Relaxed surfaces of MgB2O4 (C2/c)

Miller indices refer to the conventional cell with roughly a = 13.4 Å, b = 7.7 Å, c = 5.0 Å, beta = 95.2°. A slab's termination, or an adsorbate's site, needn't be the most stable one. Unless it was free, the lattice is the bulk crystal's, which may come from another functional.

A (100) slab (16 B, 8 Mg and 32 O atoms), relaxed in r2SCAN:
56
Lattice="4.9685 0 0 0 7.6962 0 0 0 26.0853" pbc="T T F"
O 0.497 0.802 7.269
O 2.981 6.894 7.269
B 0.805 2.008 7.789
B 3.289 5.688 7.789
Mg 3.535 1.023 7.89
Mg 1.051 6.673 7.89
O 4.704 2.859 7.976
O 2.22 4.837 7.976
O 2.052 2.403 8.225
O 4.537 5.293 8.225
B 2.174 3.744 8.958
B 4.659 3.952 8.958
O 3.815 0.121 9.697
O 1.33 7.575 9.697
O 3.415 3.718 9.761
O 0.931 3.978 9.761
B 0.084 0.109 10.479
B 2.568 7.587 10.479
O 0.196 1.427 11.197
O 2.68 6.269 11.197
O 2.529 0.971 11.461
O 0.045 6.725 11.461
B 1.44 1.766 11.636
B 3.924 5.93 11.636
Mg 3.726 2.836 11.7
Mg 1.242 4.861 11.7
O 1.698 2.938 12.25
O 4.182 4.758 12.25
O 4.019 2.938 13.835
O 1.535 4.758 13.835
B 4.277 1.766 14.45
Mg 1.991 2.836 14.386
Mg 4.475 4.861 14.386
B 1.793 5.93 14.45
O 3.188 0.971 14.625
O 0.704 6.725 14.625
O 0.553 1.427 14.888
O 3.037 6.269 14.888
B 0.665 0.109 15.607
B 3.149 7.587 15.607
O 2.303 3.718 16.325
O 4.787 3.978 16.325
O 1.903 0.121 16.389
O 4.387 7.575 16.389
B 3.543 3.744 17.128
B 1.059 3.952 17.128
O 3.665 2.403 17.861
O 1.181 5.293 17.861
O 1.013 2.859 18.109
O 3.498 4.837 18.109
Mg 2.182 1.023 18.195
Mg 4.667 6.673 18.195
B 4.913 2.008 18.297
B 2.428 5.688 18.297
O 0.252 0.802 18.816
O 2.736 6.894 18.816
